Relaxed structures: Pbcn CaB2O4(001) on R3m MoS2(0001)

2 cells of CaB2O4(001) on 11 of MoS2(0001), with [010] along [41-50]; the film is strained by +1.0% and −4.2% in the plane and +2.1% along its normal. The learned potential PET-MAD placed the film on the substrate, for up to three pairs of terminations. DFT then relaxed up to 6 Å on each side of the interface, with the rest of the substrate held and the rest of the film rigid, and the same atoms of each slab alone.

The interface (48 B, 24 Ca, 44 Mo, 96 O and 88 S atoms), relaxed in r2SCAN+rVV10:
300
Lattice="-1.5888 8.2555 0 -11.1214 -2.7519 0 0 0 56" pbc="T T F"
S -9.535 -1.825 7.257
S -11.123 0.927 7.257
S -7.946 0.927 7.257
S -4.768 0.927 7.257
S -1.591 0.927 7.257
S -9.535 3.678 7.257
S -6.357 3.678 7.257
S -3.18 3.678 7.257
S -7.946 6.43 7.257
S -4.768 6.43 7.257
S -1.591 6.43 7.257
Mo -9.535 0.009 8.812
Mo -6.358 0.009 8.812
Mo -3.18 0.009 8.812
Mo -0.003 0.009 8.812
Mo -11.124 2.76 8.812
Mo -7.946 2.76 8.812
Mo -4.769 2.76 8.812
Mo -1.591 2.76 8.812
Mo -9.535 5.512 8.812
Mo -6.358 5.512 8.812
Mo -3.18 5.512 8.812
S -9.535 -1.824 10.365
S -11.123 0.928 10.365
S -7.946 0.927 10.365
S -4.768 0.928 10.365
S -1.591 0.927 10.365
S -9.535 3.679 10.365
S -6.357 3.679 10.365
S -3.179 3.679 10.365
S -7.946 6.431 10.365
S -4.768 6.431 10.365
S -1.591 6.431 10.365
S -9.533 0 13.4
S -6.355 0 13.4
S -3.178 0 13.4
S 0 0 13.4
S -11.121 2.752 13.4
S -7.944 2.752 13.4
S -4.766 2.752 13.4
S -1.589 2.752 13.4
S -9.533 5.504 13.4
S -6.355 5.504 13.4
S -3.178 5.504 13.4
Mo -11.121 -0.917 14.955
Mo -7.944 -0.917 14.955
Mo -4.766 -0.917 14.955
Mo -9.533 1.835 14.955
Mo -6.355 1.835 14.955
Mo -3.178 1.835 14.955
Mo -11.121 4.586 14.955
Mo -7.944 4.586 14.955
Mo -4.766 4.586 14.955
Mo -1.589 4.586 14.955
Mo -3.178 7.338 14.955
S -9.533 0 16.51
S -6.355 0 16.51
S -3.178 0 16.51
S 0 0 16.51
S -11.121 2.752 16.51
S -7.944 2.752 16.51
S -4.766 2.752 16.51
S -1.589 2.752 16.51
S -9.533 5.504 16.51
S -6.355 5.504 16.51
S -3.178 5.504 16.51
S -11.121 -0.917 19.603
S -7.944 -0.917 19.603
S -4.766 -0.917 19.603
S -9.533 1.835 19.603
S -6.355 1.835 19.603
S -3.178 1.835 19.603
S -11.121 4.586 19.603
S -7.944 4.586 19.603
S -4.766 4.586 19.603
S -1.589 4.586 19.603
S -3.178 7.338 19.603
Mo -9.533 -1.835 21.157
Mo -11.122 0.917 21.157
Mo -7.944 0.917 21.157
Mo -4.766 0.917 21.157
Mo -1.589 0.917 21.157
Mo -9.533 3.669 21.157
Mo -6.355 3.669 21.157
Mo -3.178 3.669 21.157
Mo -7.944 6.421 21.157
Mo -4.766 6.421 21.157
Mo -1.589 6.421 21.157
S -11.121 -0.917 22.712
S -7.944 -0.917 22.712
S -4.766 -0.917 22.712
S -9.533 1.835 22.712
S -6.355 1.835 22.712
S -3.178 1.835 22.712
S -11.121 4.586 22.712
S -7.944 4.586 22.712
S -4.766 4.586 22.712
S -1.589 4.586 22.712
S -3.178 7.338 22.712
S -9.512 -1.844 25.737
S -11.115 0.91 25.718
S -1.595 0.897 25.724
S -3.197 3.66 25.739
S -1.592 6.406 25.73
S -7.924 0.917 25.763
S -4.774 0.905 25.766
S -9.512 3.665 25.761
S -6.357 3.664 25.776
S -7.935 6.412 25.776
S -4.779 6.407 25.763
Mo -9.53 -0.005 27.284
Mo -6.354 -0.011 27.329
Mo -3.175 -0.009 27.305
Mo -11.119 2.741 27.28
Mo -7.939 2.742 27.329
Mo -4.768 2.739 27.315
Mo -1.59 2.739 27.264
Mo -12.704 5.497 27.274
Mo -9.53 5.497 27.317
Mo -6.354 5.494 27.334
Mo -3.179 5.492 27.299
S -9.541 -1.826 28.839
S -11.136 0.903 28.809
S -1.569 0.914 28.821
S -3.16 3.65 28.845
S -1.579 6.413 28.82
S -7.956 0.9 28.878
S -4.755 0.905 28.878
S -9.546 3.653 28.872
S -6.346 3.656 28.889
S -7.95 6.409 28.888
S -4.751 6.42 28.875
O -10.275 1.081 31.736
B -11.585 1.23 31.734
O -1.488 3.043 31.71
O -3.384 5.13 31.709
O -11.088 5.184 31.669
B -12.391 5.354 31.742
B -2.233 5.777 31.736
O -11.26 -1.583 31.837
O -2.594 1.005 31.792
B -1.438 1.646 31.76
O -12.057 2.544 31.812
O -2.299 7.175 31.773
Ca -9.034 -0.689 32.443
O -6.596 -0.605 32.371
Ca -3.818 2.972 32.394
Ca -9.841 3.442 32.417
O -6.795 5.773 32.404
Ca -4.625 7.069 32.413
O -5.973 1.664 32.457
O -7.415 3.507 32.492
B -5.681 0.344 32.841
B -7.219 2.156 32.838
B -8.029 6.304 32.763
B -6.482 4.483 32.855
O -8.184 1.472 33.423
O -9.017 5.67 33.369
O -5.376 4.267 33.535
O -4.613 0.074 33.56
O -2.848 3.127 34.43
O -9.882 -0.928 34.534
O -10.671 3.206 34.517
O -3.651 7.237 34.451
B -1.576 2.943 34.734
B -2.374 7.064 34.739
B -11.001 -1.603 34.762
B -11.786 2.526 34.752
O -11.693 1.139 34.859
O -12.496 5.265 34.864
O -1.157 1.634 34.964
O -1.944 5.758 34.959
Ca -3.415 0.54 35.506
Ca -9.273 1.267 35.48
Ca -4.203 4.675 35.508
Ca -10.066 5.402 35.472
O -7.095 2.265 36.182
O -7.887 6.395 36.157
B -6.72 -0.548 36.347
B -5.811 1.792 36.341
B -7.516 3.58 36.348
O -6.507 4.529 36.331
B -6.605 5.92 36.329
O -5.712 0.402 36.35
O -4.688 2.487 36.436
O -5.484 6.614 36.443
O -8.018 -0.378 36.511
O -8.815 3.756 36.505
O -2.463 0.833 37.628
O -10.289 0.962 37.559
O -3.258 4.961 37.628
O -11.083 5.09 37.559
B -11.567 1.129 37.824
B -1.355 1.529 37.834
B -12.362 5.257 37.824
B -2.15 5.657 37.834
O -1.439 2.919 37.938
O -2.233 7.046 37.938
O -11.195 -1.688 38.032
O -11.99 2.439 38.032
Ca -8.986 -0.65 38.601
Ca -3.822 2.784 38.586
Ca -9.78 3.478 38.601
Ca -4.616 6.912 38.586
O -6.031 1.742 39.154
O -6.825 5.87 39.154
O -6.608 -0.522 39.251
O -7.402 3.606 39.251
B -5.607 0.433 39.366
B -7.31 2.217 39.352
B -6.402 4.561 39.366
B -8.105 6.345 39.352
O -4.329 0.266 39.634
O -8.422 1.528 39.561
O -5.123 4.394 39.634
O -9.216 5.656 39.561
O -9.883 -0.941 40.741
O -2.847 3.065 40.671
O -10.677 3.187 40.741
O -3.642 7.192 40.671
B -10.991 -1.637 40.949
B -11.785 2.491 40.949
B -1.571 2.898 40.939
B -2.365 7.026 40.939
O -11.692 1.101 41.055
O -1.149 1.589 41.149
O -12.487 5.229 41.055
O -1.943 5.717 41.149
Ca -3.356 0.538 41.723
Ca -9.316 1.231 41.7
Ca -4.15 4.666 41.723
Ca -10.11 5.359 41.7
O -7.107 2.278 42.271
O -7.902 6.406 42.271
O -5.733 0.417 42.37
O -6.527 4.544 42.37
B -6.733 -0.539 42.481
B -5.827 1.805 42.471
B -7.527 3.588 42.481
B -6.622 5.933 42.471
O -8.011 -0.371 42.746
O -4.715 2.493 42.678
O -8.806 3.757 42.746
O -5.509 6.62 42.678
O -10.289 0.962 43.792
O -11.083 5.09 43.792
O -2.463 0.833 43.861
O -3.258 4.961 43.861
B -11.581 1.131 43.985
B -1.357 1.541 43.997
O -1.46 2.928 43.986
B -12.375 5.259 43.985
B -2.151 5.668 43.997
O -2.255 7.056 43.986
O -11.204 -1.688 44.201
O -11.998 2.44 44.201
Ca -9.019 -0.672 44.84
Ca -3.771 2.791 44.804
Ca -9.814 3.456 44.84
Ca -4.566 6.918 44.804
O -6.599 -0.535 45.448
O -6.02 1.724 45.362
O -7.393 3.593 45.448
O -6.815 5.852 45.362
B -5.601 0.416 45.583
B -7.297 2.208 45.559
B -6.395 4.543 45.583
B -8.092 6.335 45.559
O -8.411 1.528 45.79
O -9.205 5.655 45.79
O -4.327 0.235 45.878
O -5.121 4.362 45.878
O -2.589 3.218 46.746
O -3.383 7.346 46.746
O -10.015 -0.922 46.933
O -10.809 3.205 46.933
B -1.475 2.976 47.402
B -2.27 7.103 47.402
B -11.024 -1.588 47.461
B -11.819 2.539 47.461
O -11.661 1.184 47.803
O -1.156 1.669 47.792
O -12.456 5.312 47.803
O -1.951 5.797 47.792
Ca -3.349 0.369 47.91
Ca -9.197 1.264 47.905
Ca -4.144 4.497 47.91
Ca -9.992 5.392 47.905
O -6.998 2.169 48.608
O -4.546 2.328 48.629
O -7.793 6.297 48.608
O -5.34 6.456 48.629
B -6.677 -0.647 48.727
O -7.984 -0.493 48.727
B -5.701 1.686 48.697
B -7.471 3.48 48.727
O -8.779 3.635 48.727
B -6.495 5.814 48.697
O -5.648 0.291 48.764
O -6.442 4.418 48.764

The strained slab of Pbcn CaB2O4(001) alone (48 B, 24 Ca and 96 O atoms), relaxed in r2SCAN+rVV10:
168
Lattice="-1.5888 8.2555 0 -11.1214 -2.7519 0 0 0 30.24" pbc="T T F"
O -1.524 3.066 6.518
O -2.318 7.195 6.516
O -2.625 1.026 6.635
O -10.308 1.096 6.553
B -11.616 1.251 6.56
B -1.47 1.669 6.587
O -11.103 5.224 6.554
O -3.418 5.153 6.628
B -12.41 5.38 6.562
B -2.263 5.798 6.582
O -11.294 -1.563 6.685
O -12.088 2.565 6.679
Ca -9.098 -0.664 7.376
Ca -3.817 2.99 7.354
Ca -9.892 3.463 7.375
Ca -4.612 7.114 7.355
O -6.636 -0.583 7.469
O -6.013 1.684 7.48
O -7.43 3.543 7.474
O -6.811 5.811 7.47
B -7.267 2.187 7.816
B -8.062 6.315 7.811
B -5.697 0.373 7.869
B -6.492 4.504 7.866
O -8.271 1.518 8.353
O -9.065 5.648 8.352
O -4.582 0.128 8.523
O -5.375 4.264 8.519
O -2.842 3.134 9.378
O -3.636 7.26 9.379
O -9.896 -0.914 9.483
O -10.69 3.214 9.481
B -11.006 -1.597 9.728
B -11.8 2.532 9.727
B -1.576 2.947 9.7
B -2.37 7.074 9.701
O -11.698 1.146 9.839
O -12.493 5.273 9.841
O -1.162 1.638 9.939
O -1.955 5.766 9.939
Ca -9.28 1.279 10.448
Ca -10.075 5.407 10.448
Ca -3.406 0.546 10.479
Ca -4.2 4.675 10.479
O -7.089 2.277 11.119
O -7.883 6.405 11.12
B -6.721 -0.54 11.312
O -5.712 0.411 11.313
B -5.807 1.802 11.298
B -7.516 3.588 11.31
O -6.506 4.538 11.311
B -6.602 5.929 11.298
O -4.684 2.495 11.405
O -5.478 6.622 11.406
O -8.019 -0.369 11.475
O -8.814 3.758 11.474
O -10.289 0.978 12.533
O -11.084 5.106 12.533
O -2.464 0.849 12.602
O -3.258 4.976 12.602
B -11.568 1.145 12.798
B -1.356 1.544 12.808
B -12.362 5.273 12.798
B -2.15 5.672 12.808
O -1.439 2.934 12.912
O -2.233 7.062 12.912
O -11.196 -1.673 13.006
O -11.99 2.455 13.006
Ca -8.986 -0.634 13.575
Ca -3.822 2.8 13.56
Ca -9.781 3.494 13.575
Ca -4.617 6.928 13.56
O -6.032 1.758 14.128
O -6.826 5.885 14.128
O -6.609 -0.507 14.225
O -7.403 3.621 14.225
B -5.608 0.449 14.34
B -7.311 2.232 14.326
B -6.402 4.576 14.34
B -8.105 6.36 14.326
O -8.422 1.544 14.535
O -9.216 5.672 14.535
O -4.329 0.282 14.608
O -5.123 4.41 14.608
O -2.848 3.08 15.645
O -3.642 7.208 15.645
O -9.883 -0.926 15.715
O -10.678 3.202 15.715
B -10.991 -1.621 15.923
B -11.786 2.506 15.923
B -1.571 2.914 15.914
B -2.365 7.042 15.914
O -11.693 1.117 16.03
O -12.487 5.245 16.03
O -1.149 1.605 16.123
O -1.944 5.733 16.123
Ca -3.356 0.553 16.697
Ca -9.316 1.247 16.674
Ca -4.151 4.681 16.697
Ca -10.11 5.375 16.674
O -7.107 2.294 17.245
O -7.902 6.421 17.245
O -5.734 0.432 17.344
O -6.528 4.56 17.344
B -5.828 1.821 17.445
B -6.622 5.949 17.445
B -6.733 -0.524 17.456
B -7.528 3.604 17.456
O -8.011 -0.355 17.72
O -4.715 2.508 17.652
O -8.806 3.773 17.72
O -5.509 6.636 17.652
O -2.464 0.849 18.835
O -10.289 0.978 18.766
O -3.258 4.976 18.835
O -11.084 5.106 18.766
B -11.581 1.147 18.959
B -1.357 1.556 18.971
O -1.461 2.943 18.961
B -12.376 5.274 18.959
B -2.151 5.684 18.971
O -2.255 7.071 18.961
O -11.204 -1.673 19.175
O -11.999 2.455 19.175
Ca -9.02 -0.657 19.814
Ca -3.772 2.806 19.778
Ca -9.814 3.471 19.814
Ca -4.566 6.934 19.778
O -6.021 1.74 20.336
O -6.815 5.868 20.336
O -6.599 -0.519 20.422
O -7.394 3.608 20.422
B -7.298 2.223 20.533
B -8.092 6.351 20.533
B -5.601 0.431 20.558
B -6.395 4.559 20.558
O -8.411 1.543 20.764
O -9.206 5.671 20.764
O -4.327 0.25 20.852
O -5.121 4.378 20.852
O -2.589 3.233 21.72
O -3.384 7.361 21.72
O -10.015 -0.907 21.907
O -10.809 3.221 21.907
B -11.024 -1.573 22.436
B -11.819 2.555 22.436
B -1.476 2.991 22.376
B -2.27 7.119 22.376
O -11.662 1.2 22.777
O -1.157 1.684 22.766
O -12.456 5.327 22.777
O -1.951 5.812 22.766
Ca -3.35 0.384 22.884
Ca -9.198 1.28 22.88
Ca -4.144 4.512 22.884
Ca -9.992 5.408 22.88
O -6.999 2.184 23.582
O -4.546 2.344 23.604
O -7.793 6.312 23.582
O -5.34 6.472 23.604
B -6.677 -0.632 23.701
O -7.985 -0.477 23.701
O -5.649 0.306 23.738
B -5.702 1.702 23.671
B -7.471 3.496 23.701
O -8.779 3.651 23.701
O -6.443 4.434 23.738
B -6.496 5.83 23.671
